Relaxed surfaces of Rb2BeSiS4 (C2/c)

Miller indices refer to the conventional cell with roughly a = 10.0 Å, b = 10.0 Å, c = 15.2 Å, beta = 99.5°. A slab's termination, or an adsorbate's site, needn't be the most stable one. Unless it was free, the lattice is the bulk crystal's, which may come from another functional.

A (021) slab (12 Be, 24 Rb, 48 S and 12 Si atoms), relaxed in r2SCAN:
96
Lattice="10.1589 0 0 2.3185 15.8655 0 0 0 31.5249" pbc="T T F"
S 2.888 13.738 7.938
S 2.021 3.202 8.441
Rb 2.833 0.169 8.476
Be 3.774 12.398 9.071
S 4.602 5.291 9.23
S 2.898 10.612 9.605
Rb 2.304 7.417 9.704
Rb 8.321 10.648 9.721
Be 2.084 14.094 9.691
Si 3.244 3.756 10.006
S 6.943 7.661 10.141
S 5.431 12.902 10.231
Rb 9.413 2.888 10.323
S 10.639 13.023 10.385
S 4.454 2.178 10.848
Si 5.733 6.139 10.887
Si 11.822 11.406 11.13
S 3.017 15.245 11.162
Rb 7.889 15.016 11.28
S 1.948 4.602 11.513
S 6.945 4.581 11.674
Si 4.29 13.68 11.872
Rb 5.6 9.936 12.046
S 10.686 9.866 12.02
Rb 9.475 6.7 12.249
Be 5.606 3.14 12.44
S 4.361 6.891 12.399
S 2.994 12.138 12.709
S 8.066 12.094 12.715
Be 3.215 5.187 13.101
S 7.068 1.49 13.21
Rb 1.892 1.75 13.181
Rb 10.54 14.234 13.538
S 5.462 14.329 13.501
Be 9.235 10.698 13.602
S 4.389 3.764 13.949
S 9.487 3.729 14.024
Be 6.903 12.689 14.258
S 8.124 8.961 14.373
Rb 3.075 9.157 14.576
Rb 6.855 5.862 14.681
S 1.739 6.015 14.715
Si 8.244 2.142 14.859
S 5.6 11.282 15.111
S 10.544 11.341 15.131
S 9.536 0.609 15.611
Rb 4.427 0.957 15.55
Si 10.725 4.507 15.647
Si 6.832 9.747 15.878
S 8.021 13.646 15.914
Rb 2.971 13.297 15.975
S 7.013 2.913 16.394
S 1.798 2.972 16.413
Si 9.313 12.112 16.665
S 5.658 8.239 16.81
Rb 10.702 8.392 16.844
Rb 4.323 5.097 16.949
S 9.432 5.293 17.152
Be 0.494 1.566 17.267
S 8.07 10.526 17.501
S 3.009 10.49 17.576
Be 8.322 3.556 17.923
Rb 7.017 0.021 17.986
S 4.254 15.791 18.024
Rb 5.506 12.504 18.344
S 10.489 12.764 18.314
Be 4.183 9.067 18.424
S 4.404 2.116 18.816
S 9.49 2.161 18.81
S 3.037 7.363 19.126
Be 1.792 11.114 19.085
Rb 8.081 7.554 19.276
Rb 1.798 4.318 19.479
S 6.871 4.388 19.504
Si 3.108 0.574 19.653
S 10.612 9.673 19.851
S 5.45 9.652 20.012
Rb 11.987 15.104 20.245
Si 5.735 2.848 20.395
S 6.699 14.874 20.363
Si 1.665 8.115 20.638
S 2.944 12.076 20.677
S 6.918 1.232 21.14
Rb 8.144 11.367 21.201
S 1.967 1.353 21.294
S 10.614 6.594 21.384
Si 4.154 10.498 21.519
Be 5.314 0.16 21.834
Rb 9.236 3.606 21.804
Rb 5.094 6.837 21.821
S 4.5 3.643 21.919
S 2.796 8.964 22.295
Be 3.624 1.856 22.454
Rb 4.565 14.085 23.049
S 5.377 11.052 23.084
S 4.51 0.517 23.586

A (10-1) slab (12 Be, 24 Rb, 48 S and 12 Si atoms), relaxed in r2SCAN:
96
Lattice="10.1117 0 0 0 16.7595 0 0 0 29.4486" pbc="T T F"
S 8.45 6.482 7.945
S 6.718 14.862 7.945
Rb 6.097 4.471 8.791
Rb 9.071 12.851 8.791
Be 7.417 7.918 8.954
Be 7.751 16.298 8.954
Rb 2.031 1.214 9.114
S 6.814 1.378 9.109
Rb 3.024 9.594 9.114
S 8.354 9.758 9.109
S 0.785 4.353 9.296
S 4.271 12.733 9.296
Si 9.522 5.85 9.662
Si 5.646 14.23 9.662
S 5.722 7.579 9.948
S 9.445 15.958 9.948
S 0.662 7.549 10.302
S 4.394 15.928 10.302
Si 5.685 0.842 10.82
Si 9.483 9.222 10.82
Rb 3.285 5.602 11.217
Rb 1.771 13.982 11.217
S 8.173 5.4 11.298
S 6.995 13.779 11.298
Rb 9.474 2.282 11.374
S 4.377 2.439 11.36
Rb 5.694 10.661 11.374
S 0.679 10.819 11.36
Be 6.895 7.13 11.648
Be 8.273 15.51 11.648
S 7 0.295 12.382
S 8.168 8.675 12.382
S 1.907 0.343 12.472
S 3.148 8.722 12.472
Be 3.176 1.88 13.195
Be 1.879 10.26 13.195
S 5.697 6.612 13.486
Rb 0.614 6.699 13.518
S 9.47 14.992 13.486
Rb 4.442 15.079 13.518
Rb 6.903 3.36 13.729
S 1.874 3.637 13.656
Rb 8.265 11.739 13.729
S 3.182 12.017 13.656
Si 4.34 8.149 14.105
Si 0.716 16.528 14.105
S 4.411 1.415 14.724
S 9.528 1.415 14.724
S 0.645 9.795 14.724
S 5.639 9.795 14.724
Si 0.716 3.062 15.344
Si 4.34 11.442 15.344
Rb 8.265 7.851 15.719
Rb 6.903 16.231 15.719
S 3.182 7.573 15.793
S 1.874 15.953 15.793
Rb 4.442 4.512 15.931
Rb 0.614 12.892 15.931
S 9.47 4.599 15.963
S 5.697 12.978 15.963
Be 3.176 0.951 16.254
Be 1.879 9.331 16.254
S 1.907 2.488 16.977
S 3.148 10.868 16.977
S 7 2.536 17.066
S 8.168 10.915 17.066
Be 8.273 4.081 17.801
Be 6.895 12.46 17.801
S 4.377 0.392 18.088
Rb 9.474 0.549 18.074
S 0.679 8.772 18.088
Rb 5.694 8.929 18.074
Rb 1.771 5.608 18.232
S 6.995 5.811 18.151
Rb 3.285 13.988 18.232
S 8.173 14.191 18.151
Si 5.685 1.989 18.628
Si 9.483 10.369 18.628
S 4.394 3.662 19.147
S 0.662 12.042 19.147
S 9.445 3.632 19.5
S 5.722 12.012 19.5
Si 5.646 5.36 19.786
Si 9.522 13.74 19.786
S 4.271 6.858 20.153
S 0.785 15.238 20.153
S 6.814 1.453 20.34
Rb 2.031 1.617 20.334
S 8.354 9.832 20.34
Rb 3.024 9.997 20.334
Be 7.751 3.293 20.494
Be 7.417 11.672 20.494
Rb 9.071 6.74 20.658
Rb 6.097 15.12 20.658
S 6.718 4.728 21.504
S 8.45 13.108 21.504

A (100) slab (12 Be, 24 Rb, 48 S and 12 Si atoms), relaxed in r2SCAN:
96
Lattice="10.1117 0 0 0 15.2897 0 0 0 31.5456" pbc="T T F"
S 5.73 2.769 8.146
S 4.381 10.414 8.146
S 3.093 5.073 8.344
S 7.019 12.718 8.344
Rb 5.352 7.397 8.411
Rb 4.759 15.042 8.411
Si 4.3 3.635 9.331
Si 5.811 11.28 9.331
Be 2.215 5.703 10.05
Be 7.897 13.348 10.05
Rb 8.457 2.633 10.137
Rb 1.655 10.277 10.137
S 3.061 2.288 10.462
S 7.051 9.933 10.462
S 5.601 4.732 10.796
S 0.576 4.898 10.769
S 4.51 12.377 10.796
S 9.536 12.543 10.769
S 3.205 7.168 11.211
S 6.906 14.813 11.211
Rb 8.088 6.94 11.296
Rb 2.024 14.585 11.296
Be 1.78 3.497 11.745
Be 8.331 11.142 11.745
Si 4.365 5.717 12.279
Si 5.746 13.362 12.279
S 0.597 1.972 12.907
Rb 5.666 2.101 12.875
S 9.515 9.617 12.907
Rb 4.446 9.746 12.875
S 3.08 4.343 13.23
S 7.032 11.988 13.23
S 8.149 4.258 13.314
S 1.962 11.903 13.314
Rb 0.594 6.504 13.647
Rb 9.517 14.149 13.647
S 5.684 6.641 13.68
S 4.427 14.286 13.68
Si 9.343 2.844 14.305
Si 0.768 10.488 14.305
Be 6.89 5.091 14.805
Be 3.222 12.736 14.805
S 8.192 1.385 15.346
S 1.92 9.03 15.346
Rb 3.216 1.691 15.399
Rb 6.896 9.336 15.399
S 0.529 3.822 15.773
S 5.664 3.822 15.773
S 4.448 11.467 15.773
S 9.582 11.467 15.773
Rb 3.216 5.954 16.147
Rb 6.896 13.599 16.147
S 8.192 6.259 16.2
S 1.92 13.904 16.2
Be 6.89 2.553 16.741
Be 3.222 10.198 16.741
Si 9.343 4.801 17.24
Si 0.768 12.446 17.24
S 5.684 1.004 17.866
Rb 0.594 1.141 17.899
S 4.427 8.648 17.866
Rb 9.517 8.786 17.899
S 8.149 3.387 18.232
S 1.962 11.032 18.232
S 3.08 3.302 18.316
S 7.032 10.947 18.316
S 0.597 5.673 18.638
S 9.515 13.318 18.638
Rb 5.666 5.544 18.671
Rb 4.446 13.189 18.671
Si 4.365 1.928 19.266
Si 5.746 9.573 19.266
Be 1.78 4.147 19.8
Be 8.331 11.792 19.8
Rb 8.088 0.705 20.249
Rb 2.024 8.35 20.249
S 3.205 0.477 20.335
S 6.906 8.122 20.335
S 5.601 2.913 20.749
S 4.51 10.558 20.749
S 0.576 2.747 20.777
S 9.536 10.392 20.777
S 3.061 5.357 21.084
S 7.051 13.002 21.084
Rb 8.457 5.012 21.409
Rb 1.655 12.657 21.409
Be 2.215 1.941 21.496
Be 7.897 9.586 21.496
Si 4.3 4.01 22.214
Si 5.811 11.655 22.214
Rb 5.352 0.248 23.135
Rb 4.759 7.893 23.135
S 3.093 2.572 23.201
S 7.019 10.216 23.201
S 5.73 4.875 23.4
S 4.381 12.52 23.4

A (001) slab (4 Be, 8 Rb, 16 S and 4 Si atoms), relaxed in r2SCAN:
32
Lattice="7.1668 0 0 0.0334 7.1667 0 0 0 28.375" pbc="T T F"
S 2.833 0.131 7.922
S 6.455 0.185 8.047
Rb 2.886 3.732 8.285
Rb 6.407 3.764 8.406
Si 1.102 0.05 9.149
Be 4.575 0.02 9.314
S 1.084 1.844 10.434
S 4.597 1.827 10.449
S 1.118 5.505 10.407
S 4.628 5.48 10.422
Be 2.922 5.51 11.497
Si 2.882 1.821 11.672
Rb 6.366 0.044 12.636
Rb 6.332 3.703 12.629
S 2.754 3.634 12.801
S 2.798 0.086 12.908
S 6.326 1.862 15.467
S 6.403 5.481 15.574
Rb 2.757 1.904 15.739
Rb 2.825 5.412 15.746
Si 6.242 0.126 16.703
Be 6.235 3.604 16.878
S 0.873 0.104 17.941
S 4.527 0.121 17.926
S 0.872 3.609 17.968
S 4.529 3.635 17.953
Be 4.549 1.928 19.061
Si 0.855 1.898 19.226
Rb 2.75 5.35 19.969
Rb 6.271 5.382 20.09
S 2.669 1.762 20.328
S 6.291 1.817 20.453

A (11-1) slab (8 Be, 16 Rb, 32 S and 8 Si atoms), relaxed in r2SCAN:
64
Lattice="7.1668 0 0 -1.9235 15.9182 0 0 0 28.8608" pbc="T T F"
Rb 1.828 0.983 7.584
S 5.419 0.576 8.063
S 3.554 3.339 8.97
S -0.114 3.373 8.953
Rb -0.06 8.743 9.042
Rb 3.472 8.762 9.188
Si 5.266 2.168 9.385
S 1.682 11.442 9.647
S 5.363 11.463 9.765
S 1.685 6.142 9.884
S 5.302 6.247 9.901
Be 0.009 12.429 9.933
Si -0.125 5.061 10.286
Rb 3.448 14.204 10.331
Be 3.539 4.893 10.361
S -0.103 14.381 10.606
Rb 1.766 1.793 11.323
S 5.344 1.551 11.464
Be 1.7 11.039 11.681
Si 5.355 10.895 11.818
S -0.114 4.442 12.313
S 3.528 4.424 12.342
S -0.075 9.749 12.285
S 3.537 9.875 12.3
Be 5.243 3.39 12.579
Si -0.011 13.837 12.676
S 1.717 12.669 13.001
S 5.335 12.666 13.068
Rb 1.764 6.973 13.242
Rb 5.274 7.041 13.275
S -0.146 15.478 13.98
Rb 3.429 15.365 14.097
Rb 1.848 2.903 14.763
S 5.423 2.79 14.881
Rb 0.003 11.227 15.586
Rb 3.512 11.295 15.619
S -0.058 5.602 15.793
S 3.56 5.599 15.859
Si 5.287 4.431 16.184
Be 0.034 14.878 16.282
S 1.749 13.844 16.519
S 5.391 13.826 16.548
S 1.739 8.393 16.56
S 5.352 8.519 16.576
Si -0.079 7.373 17.043
Be 3.577 7.229 17.18
S 1.856 0.799 17.396
Rb 5.434 0.557 17.537
S 5.379 3.887 18.255
Rb 1.828 4.063 18.53
Be 1.737 13.375 18.5
Si 5.401 13.206 18.575
Be 5.268 5.838 18.928
S -0.025 12.02 18.96
S 3.592 12.126 18.977
S -0.086 6.805 19.096
S 3.594 6.826 19.214
Si 1.934 0.181 19.476
Rb 1.805 9.506 19.673
Rb 5.337 9.525 19.819
S -1.776 14.895 19.908
S 1.722 14.929 19.891
S 1.781 1.773 20.798
Rb 5.372 1.367 21.277

A (11-2) slab (8 Be, 16 Rb, 32 S and 8 Si atoms), relaxed in r2SCAN:
64
Lattice="7.1668 0 0 -1.8901 19.4822 0 0 0 27.6083" pbc="T T F"
Rb 3.486 17.487 8.29
Be 0.053 15.818 8.441
S -0.053 17.876 8.369
S 1.721 14.771 8.523
S 5.415 14.827 8.625
Rb -0.021 11.999 8.922
Rb 3.508 12.063 9.065
Rb 1.869 3.986 10.525
S 5.335 9.931 10.547
Si 0.034 18.104 10.495
S 1.714 9.82 10.569
Be 1.74 15.12 10.577
S -0.088 6.893 10.726
S 3.588 6.859 10.745
Si 5.4 15.033 10.751
S 5.457 3.957 11.01
S 1.787 0.602 11.14
S 1.769 17.121 11.214
Si -0.095 8.953 11.339
S 5.376 17.136 11.277
Rb 5.363 0.651 11.444
Be 3.566 8.816 11.464
Si 5.293 5.95 11.601
S -0.028 14.129 11.59
S 3.582 14.247 11.557
Rb 1.792 11.819 13.429
Rb 5.305 11.89 13.442
Be 1.963 0.847 13.514
Rb 1.786 6.228 13.461
S -0.084 9.145 13.453
S 3.559 9.14 13.477
S 5.37 6.172 13.752
S 1.863 2.94 13.856
Rb 5.447 2.885 14.148
Be 5.271 8.265 14.094
S 1.785 19.454 14.131
Rb 0.038 16.704 14.166
Rb 3.552 16.776 14.179
S -1.74 19.45 14.155
Si 1.94 3.162 16.008
S 5.371 14.465 16.019
Be 3.668 0.296 16.144
S 1.762 14.347 16.051
Rb 1.871 8.461 16.164
Si 0.162 0.159 16.269
S -0.033 11.459 16.332
S 3.575 11.473 16.394
S 5.446 8.51 16.468
S 1.776 5.156 16.599
S 0.154 2.219 16.883
S 3.646 2.254 16.863
Si -0.057 13.561 16.857
Be 3.603 13.475 17.031
S 3.629 18.775 17.039
Rb 5.364 5.127 17.084
Si 5.309 10.49 17.113
S 0.008 18.664 17.062
Rb 1.836 16.531 18.543
Rb 5.364 16.596 18.687
S -0.071 13.768 18.984
S 3.622 13.823 19.085
S 5.397 10.718 19.24
Be 5.29 12.777 19.167
Rb 1.858 11.108 19.318

A (13-3) slab (16 Be, 32 Rb, 64 S and 16 Si atoms), relaxed in r2SCAN with the first 64 atoms held:
128
Lattice="16.0552 0 0 -5.8047 17.3875 0 0 0 30.1235" pbc="T T F"
S 2.745 6.095 12.54
S 10.728 6.091 12.485
S 8.391 12.113 12.647
Rb 0.298 12.288 12.583
Be 6.638 13.583 12.584
Rb 7.641 0.257 13.032
S 8.414 3.523 13.045
S 0.458 3.619 12.991
Rb 15.652 0.269 13.131
Si 3.529 7.984 13.319
S 1.94 9.405 13.306
Rb 9.933 9.189 13.442
S 7.462 15.335 13.433
S -0.519 15.336 13.484
Si 5.919 16.768 13.474
Be -2.037 16.654 13.633
Be 9.103 5.55 13.723
Si 1.147 5.437 13.883
S -0.396 6.87 13.924
S 7.586 6.869 13.873
Rb -2.867 13.016 13.914
Si 3.537 14.221 14.038
S 5.126 12.8 14.05
Rb 13.274 4.548 14.226
S 4.457 1.295 14.312
Rb 5.23 4.56 14.325
S 12.413 1.198 14.365
S -1.325 10.092 14.71
Be 0.429 8.622 14.772
Rb 6.768 9.916 14.774
S 4.321 16.11 14.816
S -3.662 16.114 14.872
S 4.315 7.697 15.252
S 12.387 7.701 15.307
Rb 9.94 13.894 15.35
S 1.978 13.719 15.414
Be 0.224 15.189 15.351
Rb 1.228 1.863 15.799
S 2.001 5.129 15.812
S 10.1 5.225 15.758
Rb 9.239 1.875 15.898
Si -2.884 9.59 16.085
S 11.582 11.01 16.073
Si 5.311 0.986 16.241
Rb 3.52 10.795 16.209
S 1.049 16.941 16.2
S 9.123 16.942 16.251
Be 13.41 0.873 16.4
Be 2.69 7.156 16.49
Si 10.789 7.043 16.65
S 1.172 8.474 16.64
S 9.246 8.476 16.691
Rb 6.775 14.621 16.681
S -1.287 14.406 16.817
Si -2.876 15.827 16.805
Rb 6.861 6.154 16.993
S 6 2.804 17.132
S 14.099 2.9 17.079
Rb -1.183 6.166 17.092
Be 10.071 10.228 17.539
Rb 0.355 11.522 17.54
S 8.317 11.698 17.477
S 3.713 0.328 17.583
S 11.785 0.332 17.639
S -3.675 12.173 7.955
Rb 10.4 9.589 8.345
Be 11.065 13.53 8.513
S -4.577 15.518 8.859
S 11.519 6.822 9.272
S 9.228 12.858 9.275
S 9.033 4.549 9.719
Be -3.375 12.255 9.886
Rb 6.906 10.55 10.02
Rb 8.133 15.851 9.993
Rb -0.152 16.396 10.203
S 6.77 2.026 10.378
Si 9.914 6.379 10.502
S 8.377 7.877 10.624
S -2.186 13.701 10.704
S 5.864 13.657 10.655
Si -3.718 15.201 10.763
Si 7.487 3.842 11.107
S 5.964 5.3 11.155
Rb 3.547 3.02 11.301
S 11.527 11.213 11.302
Si 9.927 12.632 11.271
Be 4.624 15.029 11.302
Rb 11.175 2.926 11.369
Rb 3.646 11.341 11.38
S 5.128 17.023 11.513
S -3.062 16.994 11.638
Rb -2.62 7.906 11.707
Be 6.838 7.008 11.975
S 5.118 8.574 12.016
S 2.784 14.505 12.053
S 10.699 14.501 12.06
S -2.131 9.306 18.07
S 6.009 9.31 18.063
S -4.465 15.237 18.107
Be 9.87 16.803 18.149
Rb 3.273 15.905 18.417
S 3.715 6.817 18.485
S 11.58 6.787 18.61
Rb -2.993 12.47 18.743
Rb 2.911 3.403 18.822
Rb 11.338 3.497 18.755
Be 12.085 8.782 18.822
S 5.182 12.598 18.821
Si 6.782 11.178 18.853
S 0.494 1.123 18.969
Si 15.026 2.581 19.016
Si 4.371 8.61 19.36
S 2.839 10.11 19.419
S 10.844 10.153 19.469
S 8.332 15.933 19.5
Si 12.599 0.045 19.621
S -0.312 4.397 19.745
Rb 0.805 7.415 19.921
Rb 8.576 7.96 20.13
Rb 9.803 13.261 20.104
Be 4.028 11.556 20.238
S 13.48 1.875 20.405
S 7.48 10.953 20.848
S 5.189 16.989 20.851
S 5.23 8.293 21.265
Be 5.643 10.28 21.61
Rb 6.308 14.221 21.778
S 4.328 11.638 22.169

A (20-3) slab (12 Be, 24 Rb, 48 S and 12 Si atoms), relaxed in r2SCAN:
96
Lattice="10.1117 0 0 -5.0558 19.5407 0 0 0 29.4623" pbc="T T F"
Rb 4.359 17.59 6.877
S -3.4 15.597 7.937
S -3.273 19.081 8.334
Be -2.36 17.24 8.625
Rb -1.075 13.766 9.289
S -0.686 17.016 9.648
S 4.275 13.799 9.674
Si 5.634 15.348 9.79
S -1.696 7.392 9.886
S 4.411 17.153 10.015
Si -4.425 18.944 10.144
Rb 4.715 0.625 10.176
S 9.425 1.023 10.295
S -1.797 10.843 10.265
Rb 3.027 10.663 10.369
Be 7.386 9.012 10.555
Rb 6.12 5.613 11.259
Rb 1.765 15.466 11.292
Be -1.831 17.022 11.407
S -3.135 15.256 11.464
S 5.701 8.918 11.614
S 0.771 5.648 11.688
Si -0.605 7.179 11.698
S -3.058 18.726 11.74
S 0.643 8.983 11.914
S 1.948 18.693 11.874
Si -0.646 10.724 12.046
Be 8.264 0.847 12.154
S 6.911 2.639 12.161
S 0.666 12.403 12.175
Rb 1.752 2.468 12.308
Rb 5.677 12.248 12.26
Rb 3.278 7.25 13.29
S -0.646 16.928 13.313
Rb 4.45 17.059 13.344
S 8.17 7.129 13.404
Be 6.889 8.882 13.366
Si 0.728 18.562 13.569
S 4.467 0.763 13.733
S -1.949 10.558 13.702
S 9.463 0.785 13.787
S 3.161 10.614 13.785
Si 5.768 2.507 13.941
Be 1.89 12.283 14.094
S 3.204 14.095 14.09
Rb -0.655 4.115 14.216
S 4.418 4.157 14.162
Rb -1.854 13.83 14.296
Rb 0.655 8.858 15.246
Rb -3.202 18.684 15.166
S 5.693 8.817 15.3
Be 8.222 0.69 15.368
S 1.852 18.419 15.372
Si 4.343 10.467 15.522
S 6.951 2.359 15.677
S 0.648 12.188 15.675
S 5.645 12.211 15.729
S 1.949 2.416 15.761
Si 4.328 13.952 15.894
Be 3.222 4.092 16.096
S 1.942 5.845 16.058
Rb 0.606 15.455 16.119
S 5.702 15.587 16.149
Rb 6.833 5.723 16.172
Rb 4.434 0.726 17.202
Rb -1.752 10.506 17.154
S 9.446 0.571 17.287
S 3.201 10.335 17.302
Be 1.847 12.126 17.308
Si 0.646 2.25 17.416
S -0.643 3.991 17.548
S 3.108 13.822 17.588
S -1.998 13.788 17.722
S 4.41 4.055 17.848
Si 0.605 5.795 17.764
S -0.771 7.325 17.774
S -1.921 17.259 17.998
Be -3.225 15.493 18.055
Rb 3.991 7.36 18.204
Rb 3.291 17.048 18.17
Be 2.726 3.961 18.908
Rb 7.084 2.311 19.093
S 1.797 2.131 19.198
S 0.687 11.95 19.168
Rb 5.396 12.349 19.286
Si -0.63 13.57 19.319
S 0.644 15.361 19.447
S 1.696 5.582 19.576
Si -0.578 17.167 19.673
S 5.741 15.498 19.814
S 0.781 18.716 19.788
Rb -3.98 18.749 20.174
Be -2.696 15.275 20.837
S -1.783 13.434 21.129
S -1.656 16.917 21.525
Rb 0.697 14.925 22.585
